Relaxed structures: Sr3Ga3Ge2TaO14

One point defect at a time was put into Sr3Ga3Ge2TaO14: O vacancy (next to 1 Ga and 1 Ge); Ge vacancy; Sr vacancy. The perfect cell has 46 atoms. Its lattice was held, and the atoms relaxed.

Sr3Ga3Ge2TaO14 (P321), relaxed in r2SCAN:
{"group": "P321", "cell": {"a": 8.397, "c": 5.117}, "sites": [["Ga", "3f", 0, 0.2484, 0.5], ["Ge", "2d", "1/3", "2/3", 0.5312], ["O", "2d", "1/3", "2/3", 0.1961], ["O", "6g", 0.0905, 0.8722, 0.2326], ["O", "6g", 0.1588, 0.4638, 0.6797], ["Sr", "3e", 0, 0.5753, 0], ["Ta", "1a", 0, 0, 0]]}

Sr3Ga3Ge2TaO14 (P321), relaxed in r2SCAN+D3(BJ)-ATM:
{"group": "P321", "cell": {"a": 8.369, "c": 5.109}, "sites": [["Ga", "3f", 0, 0.2478, 0.5], ["Ge", "2d", "1/3", "2/3", 0.5315], ["O", "2d", "1/3", "2/3", 0.1961], ["O", "6g", 0.0895, 0.871, 0.233], ["O", "6g", 0.1588, 0.4633, 0.6805], ["Sr", "3e", 0, 0.5746, 0], ["Ta", "1a", 0, 0, 0]]}

A neutral O vacancy (next to 1 Ga and 1 Ge) in Sr3Ga3Ge2TaO14 (P321), 46-atom cell, relaxed in r2SCAN:
45
Lattice="8.3968 0 0 -4.1984 7.2719 0 0 0 10.2336" pbc="T T T"
Ta -4.15 7.224 0.043
Sr 2.346 4.193 0.112
O 4.247 2.418 0.959
O 1.466 0.759 1.188
O 7.077 0.787 1.211
O 4.315 5.599 1.167
O 0.265 3.392 1.608
O 0.878 6.045 1.623
Ge -0.314 4.917 2.403
Ga 0.96 1.925 2.528
Ga -2.823 5.414 2.519
Ga 1.992 7.198 2.573
Ge 4.206 2.458 2.676
O 2.558 2.52 3.308
O 5.007 1.077 3.439
O 5.036 3.84 3.395
O 2.863 6.366 3.947
O -2.726 6.606 3.932
O -0.131 1.602 3.958
O 0.013 4.85 4.115
Sr 2.342 4.226 5.134
Ta -4.185 7.256 5.089
Sr -1.74 3.088 5.176
Sr -0.618 7.215 5.192
O 4.18 2.423 6.1
O 1.458 0.656 6.312
O 7.119 0.907 6.317
O 4.057 5.68 6.305
O 0.58 3.36 6.803
O -1.554 5.104 6.758
O 1.008 6.087 6.818
Ge -0.003 4.844 7.568
Ga 1.055 1.787 7.692
Ga -3.135 5.487 7.671
Ga 2.167 7.256 7.703
Ge 4.207 2.451 7.813
O 5.197 1.175 8.569
O 2.63 2.254 8.603
O 4.88 3.898 8.563
O -2.701 6.629 9.043
O -0.142 1.538 9.059
O 2.919 6.309 9.093
O -0.052 4.844 9.281
Sr 3.608 0.114 10.191
Sr 6.608 2.97 10.203

A neutral O vacancy (next to 1 Ga and 1 Ge) in Sr3Ga3Ge2TaO14 (P321), 46-atom cell, relaxed in r2SCAN+D3(BJ)-ATM:
45
Lattice="8.3694 0 0 -4.1847 7.2481 0 0 0 10.2172" pbc="T T T"
Ta -4.137 7.2 0.043
Sr 2.337 4.173 0.114
O 4.233 2.411 0.958
O 1.468 0.748 1.189
O 7.057 0.793 1.212
O 4.295 5.574 1.166
O 0.263 3.379 1.601
O 0.88 6.023 1.616
Ge -0.314 4.902 2.396
Ga 0.954 1.913 2.523
Ga -2.811 5.4 2.511
Ga 1.99 7.174 2.57
Ge 4.191 2.452 2.676
O 2.546 2.507 3.307
O 4.995 1.075 3.437
O 5.016 3.835 3.394
O -0.143 1.596 3.947
O 2.859 6.334 3.937
O -2.711 6.595 3.919
O 0.013 4.834 4.108
Sr 2.333 4.206 5.127
Ta -4.171 7.231 5.079
Sr -1.739 3.083 5.169
Sr -0.61 7.193 5.183
O 4.166 2.416 6.089
O 1.458 0.648 6.304
O 7.098 0.911 6.309
O 4.034 5.661 6.298
O -1.551 5.091 6.742
O 0.575 3.346 6.788
O 1.01 6.067 6.803
Ge -0.003 4.828 7.554
Ga 1.049 1.777 7.68
Ga -3.126 5.474 7.659
Ga 2.163 7.233 7.692
Ge 4.193 2.444 7.803
O 5.182 1.171 8.559
O 2.618 2.247 8.593
O 4.863 3.89 8.554
O -0.153 1.533 9.041
O -2.688 6.617 9.025
O 2.912 6.278 9.076
O -0.053 4.829 9.267
Sr 3.602 0.11 10.175
Sr 6.583 2.968 10.189

A neutral Ge vacancy in Sr3Ga3Ge2TaO14 (P321), 46-atom cell, spin-polarized, relaxed in r2SCAN:
{"group": "P3", "cell": {"a": 8.397, "c": 10.234}, "sites": [["Ga", "3d", 0.0069, 0.7534, 0.2555], ["Ga", "3d", 0.0092, 0.7504, 0.7535], ["Ge", "1b", "1/3", "2/3", 0.7281], ["Ge", "1c", "2/3", "1/3", 0.2665], ["Ge", "1c", "2/3", "1/3", 0.7718], ["O", "1b", "1/3", "2/3", 0.2463], ["O", "1b", "1/3", "2/3", 0.895], ["O", "1c", "2/3", "1/3", 0.0998], ["O", "1c", "2/3", "1/3", 0.6021], ["O", "3d", 0.0927, 0.2201, 0.889], ["O", "3d", 0.0931, 0.2206, 0.3938], ["O", "3d", 0.1676, 0.7151, 0.1568], ["O", "3d", 0.1711, 0.7107, 0.6497], ["O", "3d", 0.2175, 0.0936, 0.1223], ["O", "3d", 0.2193, 0.0953, 0.624], ["O", "3d", 0.4654, 0.3086, 0.3434], ["O", "3d", 0.4776, 0.3448, 0.8347], ["Sr", "3d", 0.0192, 0.4352, 0.0166], ["Sr", "3d", 0.4295, 0.0205, 0.5088], ["Ta", "1a", 0, 0, 0.0045], ["Ta", "1a", 0, 0, 0.5074]]}

A neutral Ge vacancy in Sr3Ga3Ge2TaO14 (P321), 46-atom cell, spin-polarized, relaxed in PBEsol:
{"group": "P3", "cell": {"a": 8.369, "c": 10.217}, "sites": [["Ga", "3d", 0.0074, 0.7542, 0.2553], ["Ga", "3d", 0.0094, 0.7515, 0.7536], ["Ge", "1b", "1/3", "2/3", 0.7278], ["Ge", "1c", "2/3", "1/3", 0.267], ["Ge", "1c", "2/3", "1/3", 0.7727], ["O", "1b", "1/3", "2/3", 0.2409], ["O", "1b", "1/3", "2/3", 0.8958], ["O", "1c", "2/3", "1/3", 0.0993], ["O", "1c", "2/3", "1/3", 0.602], ["O", "3d", 0.09, 0.2204, 0.889], ["O", "3d", 0.091, 0.2213, 0.3939], ["O", "3d", 0.1668, 0.7146, 0.1544], ["O", "3d", 0.1693, 0.7094, 0.6475], ["O", "3d", 0.218, 0.0912, 0.1226], ["O", "3d", 0.2195, 0.093, 0.6243], ["O", "3d", 0.4647, 0.3094, 0.3458], ["O", "3d", 0.4769, 0.3458, 0.837], ["Sr", "3d", 0.0195, 0.4347, 0.0165], ["Sr", "3d", 0.4295, 0.0217, 0.5097], ["Ta", "1a", 0, 0, 0.0047], ["Ta", "1a", 0, 0, 0.507]]}

A neutral Ge vacancy in Sr3Ga3Ge2TaO14 (P321), 46-atom cell, spin-polarized, relaxed in r2SCAN+D3(BJ)-ATM:
{"group": "P3", "cell": {"a": 8.369, "c": 10.217}, "sites": [["Ga", "3d", 0.0072, 0.7539, 0.2555], ["Ga", "3d", 0.0091, 0.7512, 0.7535], ["Ge", "1b", "1/3", "2/3", 0.728], ["Ge", "1c", "2/3", "1/3", 0.2666], ["Ge", "1c", "2/3", "1/3", 0.7719], ["O", "1b", "1/3", "2/3", 0.2475], ["O", "1b", "1/3", "2/3", 0.8951], ["O", "1c", "2/3", "1/3", 0.0996], ["O", "1c", "2/3", "1/3", 0.6022], ["O", "3d", 0.0912, 0.2203, 0.8886], ["O", "3d", 0.0923, 0.221, 0.3936], ["O", "3d", 0.1682, 0.7155, 0.1568], ["O", "3d", 0.1708, 0.7107, 0.6493], ["O", "3d", 0.2179, 0.0933, 0.1223], ["O", "3d", 0.2196, 0.0944, 0.6241], ["O", "3d", 0.4649, 0.308, 0.3437], ["O", "3d", 0.4766, 0.3434, 0.8354], ["Sr", "3d", 0.0185, 0.4356, 0.0164], ["Sr", "3d", 0.4301, 0.0198, 0.5086], ["Ta", "1a", 0, 0, 0.0044], ["Ta", "1a", 0, 0, 0.5073]]}

A neutral Sr vacancy in Sr3Ga3Ge2TaO14 (P321), 46-atom cell, spin-polarized, relaxed in r2SCAN:
45
Lattice="8.3968 0 0 -4.1984 7.2719 0 0 0 10.2336" pbc="T T T"
O 7.107 0.728 1.081
O 4.232 2.98 1.083
O 4.061 5.652 1.236
O 1.444 0.627 1.312
O 0.55 3.289 1.64
O 1.016 5.946 1.59
O -1.675 4.812 1.757
Ge -0.039 4.8 2.38
Ga 2.02 7.169 2.483
Ga 1.042 1.817 2.634
Ga 5.254 5.439 2.651
Ge 4.184 2.533 2.764
O 5.158 1.184 3.319
O 2.618 2.228 3.504
O 4.717 3.955 3.661
O 2.863 6.389 3.921
O -0.193 1.606 3.955
O -2.766 6.642 3.963
O 0.024 4.873 4.099
Sr 3.574 0.001 5.113
Ta 8.35 0.02 5.137
Sr -1.771 3.098 5.135
Sr 2.394 4.21 5.124
O 4.237 2.348 6.125
O 1.437 0.651 6.308
O 7.086 0.929 6.349
O 3.993 5.689 6.31
O 0.507 3.363 6.616
O -1.552 5.133 6.649
O 0.995 6.114 6.818
Ge -0.019 4.829 7.485
Ga 1.069 1.894 7.597
Ga -3.117 5.423 7.569
Ga 6.239 0.066 7.741
Ge 4.207 2.426 7.848
O 2.574 2.463 8.48
O 4.872 3.918 8.532
O 5.246 1.277 8.671
O -2.711 6.486 8.997
O -0.001 1.558 9.064
O 2.922 6.428 9.113
O -0.007 4.538 9.154
Ta 0.303 0.029 10.172
Sr 6.628 3.061 10.177
Sr 2.263 4.253 10.225

A neutral Sr vacancy in Sr3Ga3Ge2TaO14 (P321), 46-atom cell, spin-polarized, relaxed in r2SCAN+D3(BJ)-ATM:
45
Lattice="8.3694 0 0 -4.1847 7.2481 0 0 0 10.2172" pbc="T T T"
O 7.097 0.731 1.089
O 4.215 2.965 1.08
O 4.041 5.636 1.235
O 1.463 0.625 1.308
O 0.543 3.275 1.632
O 1.011 5.932 1.579
O -1.674 4.801 1.749
Ge -0.04 4.787 2.372
Ga 2.017 7.146 2.478
Ga 1.036 1.806 2.628
Ga 5.234 5.425 2.648
Ge 4.166 2.523 2.761
O 5.143 1.18 3.318
O 2.604 2.219 3.505
O 4.698 3.945 3.657
O -0.199 1.603 3.947
O 2.852 6.361 3.917
O -2.753 6.628 3.955
O 0.021 4.857 4.09
Sr 3.568 0.002 5.104
Ta 8.321 0.021 5.128
Sr -1.771 3.093 5.125
Sr 2.382 4.191 5.117
O 4.224 2.338 6.115
O 1.438 0.643 6.3
O 7.064 0.935 6.341
O 3.972 5.668 6.304
O 0.5 3.35 6.604
O -1.55 5.124 6.631
O 0.997 6.094 6.801
Ge -0.022 4.817 7.469
Ga 1.062 1.883 7.584
Ga -3.108 5.41 7.559
Ga 6.224 0.065 7.729
Ge 4.194 2.415 7.838
O 2.563 2.455 8.469
O 4.861 3.904 8.521
O 5.224 1.262 8.667
O -0.008 1.553 9.048
O -2.687 6.467 8.985
O -0.012 4.53 9.138
O 2.928 6.396 9.088
Ta 0.312 0.03 10.162
Sr 6.604 3.046 10.166
Sr 2.255 4.236 10.209
